Relaxed structures from a DFT study of Ti(N(CH3)2)2Cl2 adsorbed on Al-terminated γ-TiAl(110)

They can include metastable forms and reference structures, such as a clean host or a free molecule. Learned potentials proposed many of the starting structures, and made any amorphous part.

A slab (Al48C4Cl2H12N2Ti37), relaxed in rev-vdW-DF2 with the first 48 atoms held:
105
Lattice="12.1905 0 0 -4.0635 11.2331 0 0 0 25" pbc="T T F"
Al 0 1.404 6
Al 4.064 1.404 6
Al 8.127 1.404 6
Al 0 4.212 6
Al 4.064 4.212 6
Al 8.127 4.212 6
Al 0 7.021 6
Al 4.064 7.021 6
Al 8.127 7.021 6
Al 0 9.829 6
Al 4.064 9.829 6
Al 8.127 9.829 6
Ti 2.032 0 7.404
Ti 6.095 0 7.404
Ti 10.159 0 7.404
Ti 2.032 2.808 7.404
Ti 6.095 2.808 7.404
Ti 10.159 2.808 7.404
Ti -2.032 5.617 7.404
Ti 2.032 5.617 7.404
Ti 6.095 5.617 7.404
Ti -2.032 8.425 7.404
Ti 2.032 8.425 7.404
Ti 6.095 8.425 7.404
Al 0 1.404 8.808
Al 4.064 1.404 8.808
Al 8.127 1.404 8.808
Al 0 4.212 8.808
Al 4.064 4.212 8.808
Al 8.127 4.212 8.808
Al 0 7.021 8.808
Al 4.064 7.021 8.808
Al 8.127 7.021 8.808
Al 0 9.829 8.808
Al 4.064 9.829 8.808
Al 8.127 9.829 8.808
Ti 2.032 0 10.212
Ti 6.095 0 10.212
Ti 10.159 0 10.212
Ti 2.032 2.808 10.212
Ti 6.095 2.808 10.212
Ti 10.159 2.808 10.212
Ti -2.032 5.617 10.212
Ti 2.032 5.617 10.212
Ti 6.095 5.617 10.212
Ti -2.032 8.425 10.212
Ti 2.032 8.425 10.212
Ti 6.095 8.425 10.212
Al -0.001 1.406 11.614
Al 4.066 1.417 11.634
Al 8.127 1.404 11.619
Al 4.062 4.21 11.642
Al 8.138 4.223 11.639
Al -0.011 7.01 11.639
Al 4.065 7.023 11.642
Al 0 9.829 11.619
Al 4.061 9.816 11.634
Al 8.128 9.827 11.614
Al -0.009 4.228 11.651
Al 8.136 7.005 11.651
Ti 2.051 0.004 13.017
Ti 6.095 0 13.025
Ti 10.169 2.82 13.034
Ti -2.042 8.413 13.034
Ti 6.077 11.229 13.017
Ti 1.996 2.825 13.062
Ti 6.127 2.825 13.063
Ti 2.051 5.62 13.063
Ti 6.077 5.614 13.063
Ti 2 8.408 13.063
Ti 6.132 8.408 13.062
Ti -2.032 5.617 13.202
Al 0.002 1.371 14.299
Al 4.066 1.422 14.346
Al 8.128 1.378 14.327
Al 4.061 9.811 14.346
Al -0.001 9.855 14.327
Al 8.125 9.863 14.299
Al 4.054 4.206 14.387
Al 4.074 7.027 14.387
Al 8.102 4.181 14.46
Al 0.025 7.052 14.46
Al 0.014 4.182 14.576
Al 8.113 7.051 14.576
Ti -2.032 5.617 16.016
H 10.721 2.405 16.538
N -0.308 4.201 16.512
N 8.436 7.032 16.512
H -2.593 8.828 16.538
Cl 8.655 3.938 16.823
H 1.366 5.519 16.758
H 6.762 5.714 16.759
Cl -0.527 7.295 16.823
H 0.213 2.227 17.12
C -0.671 2.897 17.105
C 8.799 8.337 17.105
H 7.915 9.006 17.12
H 1.633 3.848 17.299
C 0.89 4.665 17.254
C 7.238 6.568 17.255
H 6.494 7.385 17.299
H -1.014 3.018 18.148
H 9.142 8.215 18.148
H 0.633 4.957 18.287
H 7.496 6.276 18.288

A slab (Al48C4Cl2H12N2Ti37), relaxed in rev-vdW-DF2 with the first 48 atoms held:
105
Lattice="12.1905 0 0 -4.0635 11.2331 0 0 0 25" pbc="T T F"
Al 0 1.404 6
Al 4.064 1.404 6
Al 8.127 1.404 6
Al 0 4.212 6
Al 4.064 4.212 6
Al 8.127 4.212 6
Al 0 7.021 6
Al 4.064 7.021 6
Al 8.127 7.021 6
Al 0 9.829 6
Al 4.064 9.829 6
Al 8.127 9.829 6
Ti 2.032 0 7.404
Ti 6.095 0 7.404
Ti 10.159 0 7.404
Ti 2.032 2.808 7.404
Ti 6.095 2.808 7.404
Ti 10.159 2.808 7.404
Ti -2.032 5.617 7.404
Ti 2.032 5.617 7.404
Ti 6.095 5.617 7.404
Ti -2.032 8.425 7.404
Ti 2.032 8.425 7.404
Ti 6.095 8.425 7.404
Al 0 1.404 8.808
Al 4.064 1.404 8.808
Al 8.127 1.404 8.808
Al 0 4.212 8.808
Al 4.064 4.212 8.808
Al 8.127 4.212 8.808
Al 0 7.021 8.808
Al 4.064 7.021 8.808
Al 8.127 7.021 8.808
Al 0 9.829 8.808
Al 4.064 9.829 8.808
Al 8.127 9.829 8.808
Ti 2.032 0 10.212
Ti 6.095 0 10.212
Ti 10.159 0 10.212
Ti 2.032 2.808 10.212
Ti 6.095 2.808 10.212
Ti 10.159 2.808 10.212
Ti -2.032 5.617 10.212
Ti 2.032 5.617 10.212
Ti 6.095 5.617 10.212
Ti -2.032 8.425 10.212
Ti 2.032 8.425 10.212
Ti 6.095 8.425 10.212
Al -0.003 1.387 11.632
Al 4.064 1.398 11.617
Al 8.13 1.406 11.607
Al 0.001 4.215 11.615
Al 4.06 4.215 11.606
Al 8.129 4.228 11.634
Al 0.014 7.039 11.647
Al 8.122 7.021 11.645
Al 0.014 9.813 11.648
Al 8.12 9.827 11.645
Al 4.053 7.035 11.653
Al 4.055 9.814 11.653
Ti 2.012 2.797 13.008
Ti 6.101 2.812 13.006
Ti 10.172 2.816 13.015
Ti 2.017 5.629 13.027
Ti 2.029 11.222 13.029
Ti -1.992 5.641 13.061
Ti 6.057 5.631 13.064
Ti -2.053 8.424 13.067
Ti 6.096 8.424 13.086
Ti -2.003 11.207 13.06
Ti 6.056 11.218 13.065
Ti 2.05 8.426 13.228
Al -0.001 1.386 14.342
Al 4.061 1.419 14.311
Al 8.144 1.464 14.285
Al 0.002 4.188 14.323
Al 4.067 4.16 14.277
Al 8.13 4.233 14.337
Al 8.125 7.013 14.39
Al 8.121 9.833 14.391
Al -0.019 7.011 14.524
Al -0.02 9.844 14.524
Al 4.075 6.949 14.569
Al 4.081 9.898 14.571
Ti 2.209 8.425 16.062
H 6.243 0.38 16.253
H 2.175 5.239 16.256
N 3.641 6.784 16.51
N 3.639 10.063 16.51
H 7.834 0.929 16.844
H 3.764 4.685 16.847
Cl 0.341 6.897 16.834
Cl 0.344 9.956 16.835
C 7.081 0.113 16.903
C 3.013 5.503 16.905
H 5.61 7.533 16.884
H 5.599 9.298 16.903
C 4.86 6.887 17.347
H 5.325 5.889 17.436
C 4.851 9.951 17.358
H 5.322 10.944 17.452
H 6.72 0.076 17.946
H 2.654 5.543 17.949
H 4.638 7.247 18.366
H 4.615 9.592 18.375
